Relaxed structures from a DFT study of interstitial H near the interface of monoclinic HfO2(001) on amorphous SiO2

They can include metastable forms and reference structures, such as a clean host or a free molecule. Learned potentials proposed many of the starting structures, and made any amorphous part.

A periodic cell (HHf50O178Si39, net moment 1 μB), relaxed in r2SCAN:
268
Lattice="11.4649 0 0 0.1224 11.5557 0 0 0 26.6217" pbc="T T T"
O 0.456 4.131 0.021
O 3.809 11.049 0.05
O 10.239 1.916 0.149
O 7.836 8.846 0.051
O 1.208 6.723 0.17
O 6.165 4.237 0.326
O 9.628 5.347 0.495
O 0.607 9.315 0.524
O 5.376 7.144 0.569
O 7.382 0.158 0.671
O 2.839 2.574 0.734
Hf 3.502 6.7 0.807
Hf 9.982 9.043 1.001
Hf 5.493 0.006 1.1
Hf 0.784 2.152 1.057
Hf 7.8 4.479 1.251
Hf 9.068 0.778 1.416
Hf 4.748 3.297 1.449
Hf 2.448 10.081 1.481
Hf 0.127 5.544 1.567
Hf 6.778 7.939 1.617
O 1.264 0.284 1.73
O 8.24 2.657 1.863
O 3.749 5.024 1.918
O 5.895 9.702 1.909
O 10.634 7.359 1.979
O 7.729 6.174 2.421
O 10.129 10.691 2.405
O 5.506 1.511 2.462
O 0.926 3.77 2.507
O 3.288 8.388 2.499
O 10.841 1.718 2.701
O 8.59 8.668 2.687
O 3.959 11.041 2.711
O 1.658 6.283 2.802
O 6.329 4.036 2.865
O 10.293 5.095 3.187
O 1.296 9.755 3.244
O 8.11 0.545 3.325
O 3.598 2.898 3.307
O 5.835 7.542 3.436
Hf 0.231 0.006 3.618
Hf 2.61 4.645 3.713
Hf 9.495 6.969 3.679
Hf 4.836 9.332 3.732
Hf 7.178 2.324 3.758
Hf 3.956 1.091 4.097
Hf 10.905 3.333 4.104
Hf 1.771 7.943 4.091
Hf 8.666 10.286 4.102
Hf 6.302 5.695 4.185
O 1.946 0.788 4.411
O 8.897 3.036 4.514
O 11.223 7.565 4.538
O 6.645 10 4.47
O 4.328 5.359 4.55
O 10.558 10.556 5.028
O 5.865 1.316 5.081
O 1.318 3.622 5.101
O 8.217 5.935 5.096
O 3.643 8.238 5.13
O 11.154 1.47 5.324
O 4.359 10.717 5.331
O 6.631 3.773 5.416
O 2.057 6.077 5.409
O 8.952 8.388 5.359
O 10.518 4.399 5.927
O 1.364 8.968 5.899
O 8.28 11.28 5.938
O 3.592 2.034 5.961
O 5.957 6.62 6.053
Hf 1.576 1.739 6.301
Hf 10.857 8.619 6.33
Hf 6.272 10.958 6.301
Hf 8.517 4.061 6.35
Hf 3.925 6.349 6.387
Hf 9.907 0.413 6.699
Hf 3.1 9.648 6.731
Hf 5.334 2.752 6.75
Hf 0.772 5.062 6.783
Hf 7.707 7.35 6.785
O 2.129 11.437 7.035
O 8.979 2.236 7.133
O 6.723 9.125 7.11
O 4.389 4.54 7.173
O 11.319 6.859 7.228
O 10.884 10.275 7.632
O 6.219 1.041 7.679
O 1.655 3.353 7.719
O 8.583 5.658 7.762
O 4.005 7.963 7.762
O 0.1 1.292 7.948
O 4.779 10.522 7.926
O 7.03 3.624 8.013
O 2.448 5.917 8.046
O 9.354 8.195 8.03
O 8.836 0.082 8.522
O 2.001 9.293 8.5
O 4.295 2.437 8.571
O 11.145 4.702 8.615
O 6.669 7.03 8.687
Hf 7.918 1.869 8.915
Hf 5.669 8.805 8.942
Hf 1.089 11.109 8.876
Hf 3.326 4.211 8.991
Hf 10.23 6.516 9.069
Hf 4.709 0.592 9.296
Hf 0.162 2.895 9.379
Hf 7.101 5.204 9.442
Hf 9.38 9.831 9.355
Hf 2.495 7.556 9.454
O 2.707 0.252 9.666
O 7.393 9.533 9.733
O 9.641 2.435 9.878
O 5.098 4.888 9.882
O 0.53 7.097 9.918
O 11.259 10.122 10.199
O 6.596 0.836 10.267
O 2.025 3.171 10.313
O 8.965 5.373 10.398
O 4.431 7.73 10.394
O 0.461 0.988 10.547
O 5.136 10.23 10.514
O 7.335 3.29 10.551
O 2.83 5.599 10.649
O 9.687 7.912 10.73
O 4.32 1.606 11.089
O 2.11 8.838 11.106
O 8.971 10.953 11.142
O 11.254 3.872 11.263
Hf 2.314 1.205 11.535
O 6.715 6.116 11.534
Hf 9.214 3.623 11.599
Hf 4.71 5.918 11.647
Hf 7.06 10.46 11.609
Hf 0.112 8.246 11.708
Hf 6.132 2.192 11.809
Hf 10.755 11.532 11.835
Hf 3.854 9.462 11.902
Hf 1.557 4.586 12.043
Hf 8.406 7.03 12.394
O 7.529 8.763 12.386
O 3.019 11.135 12.355
O 5.006 3.85 12.51
O 1.458 6.879 12.579
O 11.013 9.83 12.709
O 9.642 1.651 12.801
O 7.211 0.661 12.889
O 2.539 2.884 12.858
O 4.003 7.713 13.012
O 7.611 3.067 13.066
O 9.35 4.941 13.095
O 5.45 10.499 13.097
O 0.701 0.666 13.152
O 10.478 7.077 13.183
O 3.283 5.394 13.291
O 4.779 1.588 13.625
Si 3.994 3.091 13.563
Si 2.709 6.888 13.603
Si 8.254 1.696 13.657
O 0.475 4.779 13.665
Si 10.588 5.586 13.941
Si 5.026 0.036 14.255
O 1.599 9.838 14.278
O 8.043 6.926 14.373
Si 0.832 11.304 14.475
O 10.776 11.042 15.034
O 3.872 3.5 15.079
O 2.287 7.414 15.079
O 3.917 11.043 15.106
O 8.209 1.656 15.281
O 6.142 0.223 15.398
O 10.401 5.397 15.539
Si 1.593 8.809 15.546
O 8.932 9.123 15.526
O 1.511 0.422 15.738
Si 8.203 7.674 15.776
O 11.502 8.658 15.942
Si 10.323 9.79 15.977
Si 6.893 1.368 16.24
Si 2.892 11.132 16.337
O 6.007 2.729 16.423
Si 4.617 3.577 16.499
O 6.757 7.859 16.458
O 2.421 9.607 16.706
O 4.794 5.157 16.779
O 9.023 6.917 16.984
Si 10.243 5.867 17.073
O 10.186 10.361 17.465
O 3.42 0.324 17.604
O 3.568 2.973 17.558
O 0.13 6.597 17.582
O 7.195 0.768 17.71
O 4.55 7.701 17.668
Si 6.061 8.301 17.832
Si 4.177 6.137 17.921
O 6.298 9.888 17.928
O 2.593 5.977 18.063
O 10.009 4.681 18.196
Si 3.108 1.699 18.42
O 1.528 1.729 18.727
Si 7.028 11.082 18.741
Si 1.198 6.36 18.762
Si 10.058 10.585 19.043
O 6.584 7.664 19.249
O 4.895 5.641 19.281
O 10.761 0.357 19.431
O 8.47 10.69 19.387
O 1.358 7.693 19.647
O 4.009 1.745 19.75
Si 10.703 4.375 19.662
O 0.657 5.158 19.698
Si 0.382 1.47 19.848
O 10.743 9.348 19.84
O 5.97 11.412 19.913
O 10.992 2.825 19.975
Si 6.068 6.382 20.099
O 7.314 5.392 20.319
O 1.785 10.126 20.433
Si 0.708 8.906 20.467
Si 4.823 0.776 20.75
O 9.777 4.888 20.888
O 1.169 1.005 21.21
Si 8.307 4.96 21.52
O 5.388 6.729 21.548
O 3.776 11.502 21.547
Si 2.166 11.228 21.573
O 5.809 1.625 21.698
O 0.476 8.497 22.023
O 7.82 3.505 22.102
O 5.313 4.115 22.054
Si 6.339 2.933 22.471
Si 5.012 5.59 22.644
O 8.232 6.127 22.666
O 1.688 10.591 23.008
O 3.517 5.559 23.194
Si 0.67 9.35 23.383
O 5.959 5.811 23.939
O 10.715 9.872 23.922
Si 7.364 6.575 23.969
O 6.28 2.539 24.052
O 7.097 8.16 24.153
O 9.994 0.759 24.348
O 1.57 4.419 24.262
O 4.42 0.631 24.373
O 10.74 3.168 24.46
Si 3.123 4.705 24.529
O 8.223 10.437 24.497
O 1.236 8.401 24.563
O 3.852 3.24 24.667
O 10.779 5.698 24.748
Si 9.758 10.814 24.806
Si 4.972 2.085 24.899
Si 0.185 4.372 25.034
Si 4.323 10.746 25.116
Si 10.869 1.766 25.239
Si 7.257 9.371 25.221
O 8.153 6.081 25.291
O 5.826 10.128 25.511
O 0.922 1.488 25.707
O 3.448 5.56 25.832
Si 9.686 6.293 25.766
O 10.11 7.812 26.009
Si 1.32 8.211 26.158
H 2.903 2.305 26.428
O 9.932 10.763 26.425
O 5.211 1.826 26.491
O 2.872 8.586 26.572

A periodic cell (HHf50O178Si39, charge -1), relaxed in r2SCAN:
268
Lattice="11.4649 0 0 0.1224 11.5557 0 0 0 26.6217" pbc="T T T"
O 0.464 4.109 0.022
O 10.246 1.909 0.142
O 7.896 8.856 0.102
O 3.77 11.034 0.065
O 1.185 6.689 0.151
O 6.184 4.234 0.338
O 9.641 5.337 0.5
O 0.623 9.298 0.524
O 5.415 7.117 0.599
O 7.415 0.182 0.678
O 2.862 2.487 0.778
Hf 3.537 6.681 0.804
Hf 10.005 9.036 1.002
Hf 5.606 11.496 0.987
Hf 0.797 2.139 1.055
Hf 7.816 4.472 1.257
Hf 9.084 0.77 1.415
Hf 2.491 10.082 1.439
Hf 4.776 3.257 1.452
Hf 0.146 5.534 1.563
Hf 6.811 7.937 1.637
O 1.252 0.261 1.729
O 8.264 2.655 1.876
O 3.739 4.984 1.907
O 5.928 9.692 1.937
O 10.646 7.343 1.988
O 5.52 1.475 2.447
O 7.753 6.161 2.442
O 10.143 10.677 2.415
O 0.95 3.761 2.508
O 3.322 8.379 2.516
O 10.861 1.715 2.708
O 8.617 8.653 2.717
O 3.969 11.017 2.723
O 1.674 6.28 2.803
O 6.343 4.026 2.871
O 10.313 5.081 3.196
O 8.143 0.538 3.344
O 3.636 2.895 3.341
O 1.315 9.742 3.259
O 5.867 7.535 3.459
Hf 0.379 11.54 3.607
Hf 7.185 2.3 3.743
Hf 2.629 4.633 3.704
Hf 9.519 6.955 3.685
Hf 4.852 9.325 3.729
Hf 3.987 1.069 4.074
Hf 10.918 3.317 4.1
Hf 1.795 7.943 4.079
Hf 8.686 10.277 4.105
Hf 6.322 5.683 4.185
O 1.966 0.785 4.408
O 8.906 3.027 4.521
O 4.344 5.368 4.546
O 11.244 7.557 4.547
O 6.668 9.99 4.489
O 10.575 10.54 5.04
O 5.884 1.297 5.086
O 1.33 3.609 5.104
O 8.234 5.921 5.11
O 3.661 8.225 5.144
O 11.169 1.457 5.331
O 4.376 10.704 5.341
O 6.639 3.759 5.421
O 2.072 6.06 5.415
O 8.97 8.372 5.379
O 10.532 4.387 5.936
O 1.385 8.955 5.911
O 3.613 2.011 5.969
O 8.3 11.27 5.955
O 5.976 6.603 6.069
Hf 1.599 1.728 6.289
Hf 8.53 4.049 6.343
Hf 10.878 8.612 6.329
Hf 6.291 10.949 6.3
Hf 3.94 6.344 6.382
Hf 9.928 0.404 6.697
Hf 5.345 2.739 6.743
Hf 3.119 9.639 6.73
Hf 0.788 5.052 6.776
Hf 7.725 7.339 6.787
O 2.14 11.426 7.04
O 8.995 2.227 7.142
O 6.738 9.115 7.123
O 4.395 4.527 7.171
O 11.331 6.847 7.235
O 10.901 10.268 7.643
O 6.236 1.037 7.688
O 1.672 3.348 7.722
O 8.598 5.65 7.772
O 4.021 7.957 7.772
O 4.796 10.517 7.936
O 0.118 1.286 7.956
O 7.046 3.619 8.018
O 9.37 8.188 8.045
O 2.463 5.915 8.053
O 8.855 0.077 8.534
O 2.017 9.288 8.51
O 4.311 2.432 8.579
O 11.162 4.696 8.625
O 6.686 7.025 8.702
Hf 7.934 1.863 8.913
Hf 5.686 8.8 8.945
Hf 1.104 11.103 8.875
Hf 3.339 4.205 8.987
Hf 10.247 6.508 9.069
Hf 4.726 0.587 9.296
Hf 0.178 2.888 9.376
Hf 7.119 5.196 9.438
Hf 9.395 9.827 9.357
Hf 2.51 7.551 9.453
O 2.723 0.248 9.673
O 7.408 9.532 9.743
O 9.657 2.432 9.887
O 5.112 4.889 9.883
O 0.543 7.097 9.925
O 11.273 10.116 10.209
O 6.611 0.83 10.274
O 2.038 3.166 10.318
O 8.978 5.368 10.405
O 4.442 7.725 10.404
O 5.151 10.225 10.523
O 0.475 0.982 10.553
O 7.348 3.285 10.555
O 2.841 5.593 10.653
O 9.699 7.905 10.747
O 4.335 1.601 11.096
O 2.123 8.839 11.114
O 8.984 10.948 11.154
O 11.269 3.87 11.271
Hf 2.329 1.204 11.534
O 6.729 6.115 11.548
Hf 9.229 3.625 11.6
Hf 4.724 5.919 11.643
Hf 7.073 10.458 11.614
Hf 0.124 8.248 11.711
Hf 6.146 2.191 11.809
Hf 10.768 11.53 11.839
Hf 3.863 9.463 11.906
Hf 1.569 4.585 12.045
Hf 8.419 7.03 12.399
O 7.538 8.761 12.395
O 3.032 11.138 12.367
O 5.019 3.849 12.51
O 1.469 6.88 12.583
O 11.031 9.832 12.72
O 9.655 1.649 12.811
O 7.223 0.662 12.897
O 2.552 2.885 12.862
O 4.013 7.724 13.026
O 7.624 3.068 13.07
O 9.364 4.941 13.102
O 5.462 10.502 13.108
O 0.712 0.672 13.158
O 10.491 7.079 13.199
O 3.297 5.401 13.294
O 4.791 1.591 13.635
Si 4.008 3.093 13.562
Si 2.72 6.893 13.606
Si 8.266 1.698 13.662
O 0.49 4.783 13.674
Si 10.6 5.587 13.95
Si 5.038 0.04 14.263
O 1.611 9.846 14.288
O 8.053 6.934 14.384
Si 0.844 11.312 14.48
O 10.789 11.056 15.045
O 3.886 3.515 15.075
O 2.291 7.42 15.083
O 3.931 11.051 15.122
O 8.219 1.664 15.288
O 6.154 0.231 15.406
O 10.405 5.392 15.55
O 8.944 9.141 15.52
Si 1.602 8.816 15.553
O 1.524 0.431 15.742
Si 8.218 7.692 15.78
O 11.511 8.674 15.955
Si 10.332 9.805 15.986
Si 6.901 1.38 16.245
Si 2.901 11.141 16.349
O 6.016 2.743 16.421
Si 4.624 3.59 16.497
O 6.779 7.882 16.475
O 2.431 9.614 16.714
O 4.8 5.169 16.783
O 9.051 6.946 16.985
Si 10.258 5.883 17.079
O 3.57 2.982 17.545
O 10.18 10.369 17.476
O 3.415 0.336 17.62
O 0.161 6.596 17.567
O 7.199 0.789 17.719
O 4.566 7.714 17.672
Si 6.074 8.323 17.846
Si 4.197 6.15 17.933
O 6.303 9.912 17.942
O 2.614 5.99 18.091
O 10.007 4.722 18.223
Si 3.108 1.72 18.426
O 1.526 1.768 18.722
Si 1.211 6.386 18.769
Si 7.026 11.109 18.759
Si 10.061 10.615 19.054
O 4.93 5.653 19.283
O 6.592 7.693 19.265
O 10.757 0.4 19.413
O 8.472 10.72 19.399
O 1.36 7.737 19.623
O 4.017 1.781 19.747
Si 10.7 4.419 19.693
O 0.657 5.201 19.718
Si 0.38 1.509 19.847
O 10.751 9.389 19.86
O 5.964 11.444 19.922
O 10.99 2.865 19.98
Si 6.08 6.411 20.122
O 7.337 5.439 20.347
O 1.793 10.163 20.43
Si 0.723 8.939 20.475
Si 4.822 0.817 20.767
O 9.785 4.933 20.925
O 1.164 1.044 21.201
O 3.639 -0.001 21.547
Si 8.313 5.012 21.567
O 5.379 6.76 21.555
Si 2.156 11.264 21.584
O 5.823 1.676 21.687
O 0.507 8.499 22.021
O 7.834 3.552 22.136
O 5.338 4.159 22.065
Si 6.35 2.968 22.497
Si 5.011 5.625 22.663
O 8.219 6.19 22.701
O 1.615 10.642 22.99
O 3.512 5.569 23.195
Si 0.678 9.353 23.391
O 10.703 9.832 23.921
O 5.949 5.861 23.959
Si 7.349 6.634 24.016
O 6.292 2.557 24.064
O 7.065 8.207 24.243
O 10.031 0.735 24.338
O 1.576 4.428 24.265
O 4.439 0.628 24.4
O 10.768 3.144 24.451
Si 3.135 4.697 24.529
O 8.237 10.447 24.524
O 3.876 3.251 24.646
O 1.242 8.396 24.565
O 10.763 5.667 24.742
Si 9.776 10.798 24.812
Si 4.97 2.064 24.895
Si 0.193 4.357 25.035
Si 4.221 10.603 24.959
Si 10.889 1.746 25.239
O 8.151 6.101 25.316
Si 7.25 9.435 25.304
O 0.936 1.467 25.718
O 5.887 10.236 25.697
O 3.462 5.56 25.829
Si 9.695 6.286 25.771
O 10.14 7.798 26.013
Si 1.324 8.184 26.159
O 9.969 10.756 26.43
O 5.219 1.845 26.498
H 2.997 1.986 26.584
O 2.87 8.523 26.608

A periodic cell (HHf50O178Si39, charge +2, net moment 1 μB), relaxed in HSE06:
268
Lattice="11.4649 0 0 0.1224 11.5557 0 0 0 26.6217" pbc="T T T"
O 10.445 1.815 0.048
H 2.425 3.357 0.035
O 0.619 4.057 0.008
O 2.912 8.669 0.08
O 7.948 8.855 0.125
O 1.239 6.739 0.242
O 3.465 11.445 0.182
O 7.338 0.392 0.51
O 2.746 2.533 0.46
O 9.652 5.179 0.546
O 0.587 9.292 0.474
Hf 5.636 11.292 0.643
O 5.52 6.828 0.769
Hf 3.569 6.786 0.931
Hf 10.002 8.982 0.974
Hf 7.722 4.499 1.073
Hf 0.635 2.147 1.237
Hf 9.047 0.753 1.335
Hf 4.638 3.175 1.607
Hf 0.15 5.567 1.595
Hf 2.383 10.085 1.566
O 8.282 2.76 1.713
O 3.561 4.891 1.745
Hf 6.838 7.937 1.66
O 1.209 0.331 1.811
O 5.824 9.666 1.832
O 10.634 7.319 1.994
O 5.377 1.401 2.284
O 7.755 6.068 2.378
O 10.069 10.674 2.375
O 0.887 3.717 2.528
O 3.266 8.313 2.547
O 6.227 4.013 2.649
O 10.726 1.706 2.707
O 8.601 8.61 2.706
O 3.841 10.9 2.796
O 1.636 6.236 2.86
O 8.067 0.548 3.195
O 10.36 5.108 3.241
O 1.214 9.719 3.241
O 3.503 2.827 3.254
O 5.902 7.551 3.454
Hf 7.142 2.289 3.653
Hf 9.505 6.94 3.72
Hf 0.3 11.538 3.674
Hf 2.55 4.627 3.761
Hf 4.826 9.305 3.753
Hf 3.935 0.977 4.078
Hf 1.747 7.923 4.146
Hf 8.64 10.28 4.087
Hf 10.835 3.337 4.167
Hf 6.295 5.67 4.173
O 1.91 0.746 4.419
O 4.303 5.358 4.448
O 6.634 10.009 4.426
O 8.826 3.015 4.463
O 11.215 7.546 4.566
O 5.851 1.321 4.973
O 10.521 10.54 5.026
O 1.283 3.623 5.106
O 8.2 5.919 5.076
O 3.634 8.241 5.145
O 11.136 1.452 5.314
O 6.581 3.774 5.3
O 4.376 10.713 5.339
O 2.062 6.058 5.414
O 8.944 8.38 5.355
O 3.577 2.01 5.898
O 10.472 4.358 5.944
O 1.35 8.964 5.906
O 8.262 11.305 5.871
O 5.943 6.582 6.007
Hf 1.568 1.716 6.311
Hf 8.456 4.047 6.34
Hf 6.277 10.944 6.3
Hf 3.918 6.344 6.391
Hf 10.834 8.61 6.359
Hf 9.879 0.408 6.722
Hf 5.301 2.744 6.712
Hf 0.749 5.051 6.821
Hf 7.688 7.342 6.792
Hf 3.092 9.641 6.767
O 2.129 11.431 7.041
O 8.947 2.226 7.103
O 4.358 4.522 7.121
O 6.71 9.12 7.085
O 11.309 6.847 7.232
O 6.189 1.036 7.623
O 10.863 10.266 7.634
O 1.636 3.331 7.71
O 8.554 5.639 7.734
O 3.99 7.94 7.754
O 0.085 1.271 7.936
O 4.775 10.501 7.925
O 6.997 3.613 7.95
O 2.44 5.893 8.036
O 9.34 8.178 8.022
O 8.797 0.065 8.494
O 4.276 2.426 8.518
O 1.997 9.287 8.504
O 11.145 4.697 8.608
O 6.653 7.026 8.649
Hf 7.895 1.866 8.899
Hf 1.077 11.103 8.892
Hf 3.319 4.197 8.99
Hf 5.658 8.8 8.953
Hf 10.219 6.506 9.085
Hf 4.683 0.59 9.292
Hf 0.148 2.881 9.391
Hf 7.085 5.201 9.438
Hf 9.366 9.818 9.378
Hf 2.48 7.54 9.479
O 2.691 0.262 9.658
O 7.379 9.527 9.727
O 9.621 2.432 9.845
O 5.084 4.887 9.854
O 0.519 7.078 9.931
O 6.575 0.847 10.238
O 11.249 10.132 10.199
O 2.017 3.182 10.306
O 8.959 5.353 10.354
O 4.426 7.738 10.378
O 7.323 3.289 10.509
O 5.129 10.231 10.512
O 0.455 0.99 10.55
O 2.833 5.604 10.644
O 9.685 7.909 10.723
O 4.306 1.626 11.056
O 2.109 8.812 11.11
O 8.968 10.945 11.133
O 11.244 3.858 11.246
Hf 2.31 1.218 11.544
O 6.716 6.115 11.496
Hf 9.206 3.62 11.58
Hf 4.706 5.916 11.643
Hf 7.052 10.466 11.612
Hf 0.106 8.229 11.731
Hf 6.116 2.202 11.797
Hf 3.854 9.464 11.909
Hf 10.758 11.523 11.854
Hf 1.545 4.592 12.055
O 3.011 11.134 12.319
Hf 8.385 7.038 12.432
O 7.501 8.766 12.378
O 5.008 3.871 12.493
O 1.457 6.862 12.6
O 11.018 9.819 12.711
O 9.633 1.65 12.778
O 7.203 0.676 12.867
O 2.549 2.899 12.859
O 7.615 3.069 13.021
O 4.013 7.68 12.977
O 9.321 4.956 13.063
O 5.444 10.529 13.091
O 0.706 0.66 13.157
O 10.463 7.065 13.185
O 3.277 5.378 13.289
O 4.792 1.624 13.595
Si 8.251 1.707 13.639
Si 4 3.133 13.569
O 0.436 4.762 13.646
Si 2.722 6.879 13.607
Si 10.555 5.569 13.942
Si 5.05 0.08 14.25
O 1.635 9.857 14.283
O 8.041 6.938 14.393
Si 0.861 11.315 14.496
O 3.911 3.53 15.087
O 2.344 7.44 15.073
O 10.817 11.038 15.063
O 3.936 11.118 15.099
O 8.222 1.692 15.257
O 6.167 0.273 15.384
O 10.366 5.352 15.532
O 9.031 9.097 15.508
Si 1.662 8.836 15.557
O 1.535 0.442 15.749
Si 8.252 7.69 15.794
O 0.122 8.675 15.989
Si 10.39 9.782 16.01
Si 6.919 1.411 16.238
Si 2.93 11.175 16.345
O 6.042 2.772 16.419
Si 4.651 3.611 16.514
O 6.825 7.989 16.46
O 2.504 9.636 16.696
O 4.829 5.186 16.807
O 9.054 6.899 16.987
Si 10.262 5.83 17.074
O 0.197 6.507 17.523
O 10.213 10.32 17.503
O 3.442 0.363 17.618
O 3.615 2.996 17.576
O 7.225 0.82 17.707
O 4.624 7.744 17.68
Si 6.11 8.398 17.828
Si 4.256 6.185 17.953
O 6.27 9.989 17.983
O 2.677 6.022 18.138
O 10.023 4.681 18.234
Si 3.139 1.732 18.442
Si 1.23 6.349 18.747
O 1.565 1.765 18.757
Si 7.055 11.164 18.771
Si 10.081 10.605 19.069
O 6.711 7.762 19.209
O 5.033 5.724 19.297
O 10.802 0.375 19.411
O 8.496 10.748 19.395
O 1.297 7.7 19.61
Si 10.749 4.372 19.683
O 0.703 5.149 19.692
O 4.024 1.773 19.784
Si 0.417 1.475 19.863
O 10.739 9.395 19.928
O 11.026 2.826 20.015
O 6.061 11.547 19.985
Si 6.213 6.499 20.067
O 7.457 5.531 20.345
Si 0.709 8.896 20.486
O 1.814 10.088 20.471
Si 4.825 0.817 20.802
O 9.862 4.888 20.946
O 1.186 0.975 21.225
Si 8.384 4.986 21.538
O 5.563 6.885 21.521
Si 2.189 11.203 21.592
O 3.795 11.49 21.559
O 5.702 1.694 21.849
O 7.801 3.526 22.01
O 5.303 4.248 22.018
O 0.525 8.437 22.043
Si 6.309 3.049 22.434
Si 5.071 5.755 22.551
O 8.316 6.046 22.801
O 3.557 5.895 23.042
O 1.686 10.567 23.03
Si 0.745 9.275 23.398
O 5.954 5.86 23.922
Si 7.401 6.523 24.048
O 10.78 9.706 24.019
O 6.375 2.835 24.072
O 10.263 0.623 24.316
O 3.085 1.282 24.28
O 1.686 4.768 24.315
O 7.238 8.097 24.298
O 11.303 2.946 24.377
Si 3.201 5.25 24.477
O 8.294 10.415 24.494
O 1.362 8.344 24.581
O 4.058 3.889 24.831
O 10.653 5.421 24.764
Si 9.835 10.729 24.797
Si 0.341 4.337 25.02
Si 11.175 1.584 25.188
Si 5.374 3.089 25.275
Si 7.314 9.387 25.28
O 8.075 5.887 25.431
O 3.474 6.221 25.687
O 5.941 10.116 25.684
O 1.206 1.179 25.807
Si 9.66 6.122 25.808
Si 2.987 1.194 25.907
O 4.761 1.724 26.033
O 10.086 7.625 26.042
Si 1.418 8.207 26.176
O 9.927 10.758 26.433
O 6.071 3.788 26.605
